Relaxed surfaces of SrPtSi (P213)

Miller indices refer to the conventional cell with roughly a = 6.5 Å. A slab's termination, or an adsorbate's site, needn't be the most stable one. Unless it was free, the lattice is the bulk crystal's, which may come from another functional.

A (110) slab with Sr2 beyond the crystal's formula (Pt12Si12Sr14), relaxed in r2SCAN:
38
Lattice="6.5102 0 0 0 9.2068 0 0 0 29.3328" pbc="T T F"
Sr 4.143 6.924 7.907
Sr 0.866 4.625 8.056
Si 4.287 3.818 8.873
Sr 2.351 1.065 9.003
Pt 0.58 7.656 8.966
Si 5.492 0.011 9.65
Pt 5.91 2.316 9.693
Pt 2.668 4.59 10.413
Si 2.241 6.903 10.395
Si 1.006 3.104 11.22
Pt 3.859 8.427 11.183
Sr 5.664 5.809 11.254
Sr 4.12 2.319 12.296
Sr 0.85 0.002 12.43
Pt 0.574 3.12 13.523
Sr 2.395 5.698 13.523
Si 4.293 8.37 13.494
Pt 5.936 6.917 14.339
Si 5.479 4.61 14.361
Si 2.224 2.295 14.972
Pt 2.681 9.195 14.994
Sr 5.65 1.207 15.81
Pt 3.829 3.786 15.81
Si 1.038 7.741 15.839
Sr 4.105 6.903 16.902
Sr 0.865 4.586 17.037
Sr 2.409 1.096 18.079
Si 4.261 3.802 18.113
Pt 0.604 7.685 18.15
Si 5.496 0.002 18.938
Pt 5.923 2.315 18.92
Pt 2.655 4.589 19.639
Si 2.237 6.894 19.683
Sr 5.606 5.84 20.33
Pt 3.835 8.456 20.367
Si 1.031 3.087 20.46
Sr 4.121 2.28 21.277
Sr 0.888 9.188 21.426

A (110) slab with Sr6 beyond the crystal's formula (Pt16Si16Sr22), relaxed in r2SCAN:
54
Lattice="9.2068 0 0 0 13.0203 0 0 0 26.9085" pbc="T T F"
Sr 1.126 7.267 7.986
Sr 6.984 2.328 8.941
Sr 6.821 8.953 9.006
Sr 4.763 5.588 9.119
Sr 4.538 12.168 9.11
Pt 7.812 5.991 9.9
Si 3.708 8.71 9.87
Si 3.889 2.206 9.976
Sr 1.161 4.007 10.136
Sr 0.996 10.753 10.091
Pt 7.604 12.437 10.074
Pt 2.33 0.623 10.795
Si 0.005 0.978 10.757
Pt 2.27 7.05 10.79
Si 9.175 7.626 10.852
Si 7.007 4.329 11.373
Pt 4.518 10.313 11.448
Pt 4.687 3.856 11.479
Si 6.822 10.79 11.509
Pt 8.439 2.663 12.249
Sr 5.829 0.84 12.324
Si 3.142 5.454 12.322
Sr 5.765 7.373 12.35
Pt 8.361 9.225 12.346
Si 3.097 12.005 12.299
Sr 2.344 2.4 13.378
Sr 2.266 8.927 13.382
Sr 0 5.646 13.496
Sr 0.008 12.189 13.559
Sr 5.724 4.091 14.542
Si 8.433 2.247 14.566
Pt 3.083 5.938 14.626
Si 8.35 8.702 14.629
Sr 5.71 10.629 14.603
Pt 3.142 12.467 14.594
Si 4.69 1.012 15.415
Pt 6.814 7.096 15.429
Pt 7 0.564 15.457
Si 4.502 7.604 15.522
Pt 9.193 3.879 16.086
Si 2.307 4.256 16.12
Pt 0.019 10.304 16.144
Si 2.324 10.865 16.081
Sr 1.309 1.006 16.817
Pt 3.909 2.692 16.808
Sr 1.147 7.261 16.78
Si 7.631 5.447 16.922
Pt 3.696 9.236 17.025
Si 7.794 11.982 17.049
Sr 6.969 2.404 17.789
Sr 6.749 8.834 17.796
Sr 4.538 5.585 17.937
Sr 4.681 12.205 17.929
Sr 1.147 10.55 18.947

A (110) slab with Sr4 beyond the crystal's formula (Pt8Si8Sr12), relaxed in r2SCAN:
28
Lattice="6.5102 0 0 0 9.2068 0 0 0 26.9085" pbc="T T F"
Sr 5.75 1.158 7.954
Sr 4.099 6.871 8.979
Sr 0.912 4.694 9.104
Si 4.326 3.797 9.892
Pt 0.522 7.75 9.94
Sr 2.417 1.094 10.162
Pt 5.939 2.29 10.783
Si 5.427 9.182 10.844
Pt 2.696 4.608 11.445
Si 2.158 6.918 11.426
Si 1.047 3.137 12.298
Sr 5.653 5.787 12.343
Pt 3.793 8.373 12.319
Sr 4.093 2.296 13.382
Sr 0.838 0.005 13.526
Pt 0.538 3.135 14.589
Sr 2.398 5.721 14.565
Si 4.302 8.372 14.611
Si 5.413 4.59 15.482
Pt 5.952 6.9 15.464
Pt 2.684 0.012 16.126
Si 2.172 2.326 16.064
Sr 5.672 1.208 16.746
Pt 3.777 3.758 16.968
Si 1.071 7.711 17.016
Sr 4.167 6.814 17.804
Sr 0.844 4.637 17.929
Sr 2.495 1.143 18.955

A (110) slab with Sr2 beyond the crystal's formula (Pt24Si24Sr26), relaxed in r2SCAN:
74
Lattice="9.2068 0 0 0 13.0203 0 0 0 29.3328" pbc="T T F"
Sr 6.967 8.917 7.925
Sr 4.72 5.478 8.054
Sr 4.805 12.363 8.054
Si 3.864 8.691 8.847
Si 3.633 2.319 8.941
Sr 0.874 4.144 8.924
Sr 1.152 10.658 8.971
Pt 7.748 12.312 9.005
Pt 7.645 6.058 9.144
Pt 2.275 0.592 9.7
Si 9.18 1.002 9.686
Pt 2.369 7.085 9.659
Si 0.096 7.593 9.686
Si 6.885 4.195 10.303
Pt 4.596 10.361 10.33
Si 6.908 10.754 10.444
Pt 4.565 3.832 10.46
Sr 5.865 0.912 11.185
Pt 8.411 2.651 11.196
Si 3.086 5.505 11.225
Pt 8.452 9.165 11.225
Si 3.14 12.021 11.196
Sr 5.788 7.358 11.264
Sr 2.3 2.385 12.306
Sr 2.328 8.903 12.282
Sr 9.196 5.66 12.43
Sr 0.019 12.148 12.442
Si 8.368 2.218 13.511
Sr 5.685 4.104 13.523
Pt 3.105 5.929 13.53
Si 8.375 8.713 13.524
Sr 5.693 10.625 13.507
Pt 3.128 12.43 13.504
Pt 6.915 0.563 14.314
Si 4.611 1.02 14.341
Pt 6.902 7.081 14.345
Si 4.596 7.54 14.358
Pt 9.201 3.826 15
Si 2.299 4.278 14.995
Pt 0.001 10.329 15.006
Si 2.307 10.794 14.972
Sr 1.211 0.86 15.825
Pt 3.779 2.653 15.812
Si 7.743 5.465 15.823
Sr 1.218 7.357 15.812
Pt 3.798 9.193 15.819
Si 7.737 11.974 15.807
Sr 6.887 2.377 16.883
Sr 6.915 8.918 16.91
Sr 4.605 5.637 17.029
Sr 4.577 12.159 17.047
Si 3.764 2.252 18.124
Sr 1.038 4.167 18.144
Pt 7.701 5.902 18.135
Si 3.819 8.76 18.121
Sr 1.118 10.612 18.072
Pt 7.659 12.421 18.109
Si 9.204 0.985 18.892
Pt 2.34 7.083 18.877
Pt 2.309 0.595 18.997
Si 0.018 7.449 19.03
Pt 4.625 3.841 19.625
Si 6.926 4.257 19.643
Si 6.811 10.846 19.649
Pt 4.537 10.343 19.682
Pt 8.468 9.312 20.192
Pt 8.364 2.55 20.323
Sr 5.753 0.893 20.356
Si 3.27 5.567 20.392
Sr 6.031 7.398 20.411
Si 3.04 11.951 20.489
Sr 2.101 2.593 21.276
Sr 2.183 8.73 21.282
Sr 9.146 12.166 21.41

A (110) slab with Pt2Sr6 beyond the crystal's formula (Pt18Si16Sr22), relaxed in r2SCAN:
56
Lattice="6.5102 0 0 0 18.4135 0 0 0 26.9085" pbc="T T F"
Sr 5.796 1.332 7.897
Pt 3.343 3.109 8.043
Sr 4.201 6.852 8.921
Sr 4.055 16.071 8.988
Sr 1.004 4.659 9.104
Sr 0.806 13.81 9.14
Pt 0.512 16.913 9.918
Si 4.4 3.76 9.963
Si 4.27 13.01 10.005
Sr 2.4 1.074 10.115
Pt 0.614 7.65 10.052
Sr 2.374 10.247 10.095
Si 5.509 9.186 10.725
Pt 5.999 2.278 10.847
Pt 5.906 11.497 10.785
Si 5.45 18.387 10.796
Si 2.306 6.906 11.446
Si 2.135 16.129 11.424
Pt 2.787 4.6 11.51
Pt 2.621 13.816 11.491
Si 1.101 3.151 12.345
Sr 5.704 5.799 12.347
Pt 3.877 8.438 12.276
Si 1 12.293 12.311
Sr 5.662 15.001 12.34
Pt 3.81 17.575 12.275
Sr 4.115 2.291 13.397
Sr 4.113 11.524 13.382
Sr 0.86 0.01 13.512
Sr 0.858 9.191 13.526
Pt 0.555 3.14 14.634
Sr 2.407 5.714 14.569
Si 4.255 8.423 14.597
Pt 0.622 12.277 14.632
Sr 2.449 14.917 14.561
Si 4.356 17.565 14.564
Pt 5.876 6.899 15.418
Pt 6.042 16.115 15.398
Si 5.39 4.586 15.484
Si 5.562 13.809 15.463
Pt 2.744 0.024 16.062
Si 2.195 2.328 16.112
Pt 2.65 9.218 16.123
Si 2.254 11.529 16.183
Sr 5.655 1.228 16.793
Sr 5.63 10.468 16.813
Si 1.015 7.705 16.903
Pt 3.869 13.065 16.857
Si 1.145 16.955 16.945
Pt 3.767 3.803 16.991
Sr 4.061 6.906 17.768
Sr 4.259 16.056 17.805
Sr 0.8 4.644 17.92
Sr 0.946 13.863 17.988
Pt 0.088 17.607 18.865
Sr 2.541 0.97 19.011

A (110) slab with Pt2Sr6 beyond the crystal's formula (Pt24Si22Sr28), relaxed in r2SCAN:
74
Lattice="6.5102 0 0 0 18.4135 0 0 0 29.3328" pbc="T T F"
Sr 4.205 6.982 7.895
Sr 4.144 16.214 7.942
Sr 0.856 13.903 8.068
Sr 0.848 4.612 8.179
Si 4.284 13.084 8.879
Sr 2.346 10.331 9.011
Sr 2.284 1.096 9.07
Pt 0.574 7.621 9.08
Pt 0.497 16.967 9.053
Si 5.487 9.261 9.629
Si 5.424 0.178 9.657
Pt 5.904 11.566 9.686
Pt 5.858 2.486 9.828
Pt 2.872 4.462 10.317
Si 2.345 6.766 10.348
Pt 2.648 13.829 10.417
Si 2.203 16.146 10.403
Pt 3.849 8.414 11.141
Si 1.085 3.199 11.194
Si 0.99 12.34 11.228
Pt 3.836 17.662 11.186
Sr 5.634 5.799 11.281
Sr 5.643 15.049 11.274
Sr 4.132 2.317 12.344
Sr 4.12 11.534 12.295
Sr 0.867 9.189 12.389
Sr 0.834 0.025 12.457
Pt 0.619 3.139 13.504
Sr 2.416 5.709 13.504
Si 4.291 8.379 13.459
Pt 0.571 12.328 13.529
Sr 2.385 14.921 13.539
Si 4.292 17.589 13.503
Pt 5.93 6.919 14.319
Si 5.502 4.606 14.362
Si 5.478 13.824 14.365
Pt 5.931 16.131 14.359
Si 2.247 2.299 14.971
Pt 2.676 9.188 14.973
Si 2.223 11.494 14.968
Pt 2.675 18.399 15.014
Sr 5.671 1.196 15.829
Pt 3.874 3.766 15.829
Si 1.037 7.73 15.83
Sr 5.641 10.398 15.794
Pt 3.826 12.991 15.804
Si 1.036 16.939 15.873
Sr 4.089 6.88 16.876
Sr 4.122 16.13 16.943
Sr 0.877 4.588 16.989
Sr 0.865 13.785 17.038
Sr 2.379 1.106 18.052
Si 4.34 3.706 18.139
Pt 0.581 7.656 18.147
Sr 2.388 10.27 18.058
Si 4.245 12.978 18.104
Pt 0.593 16.904 18.192
Si 5.458 9.173 18.93
Pt 5.903 11.489 18.916
Si 5.6 0.139 18.985
Pt 6.127 2.443 19.016
Pt 2.603 4.42 19.504
Pt 2.648 13.752 19.647
Si 2.169 6.727 19.675
Si 2.232 16.058 19.704
Sr 5.539 5.809 20.262
Pt 3.752 8.352 20.28
Sr 5.601 14.988 20.321
Pt 3.829 17.698 20.253
Si 1.029 12.235 20.454
Sr 4.103 2.293 21.154
Sr 4.111 11.415 21.265
Sr 0.889 9.104 21.39
Sr 0.95 18.336 21.438
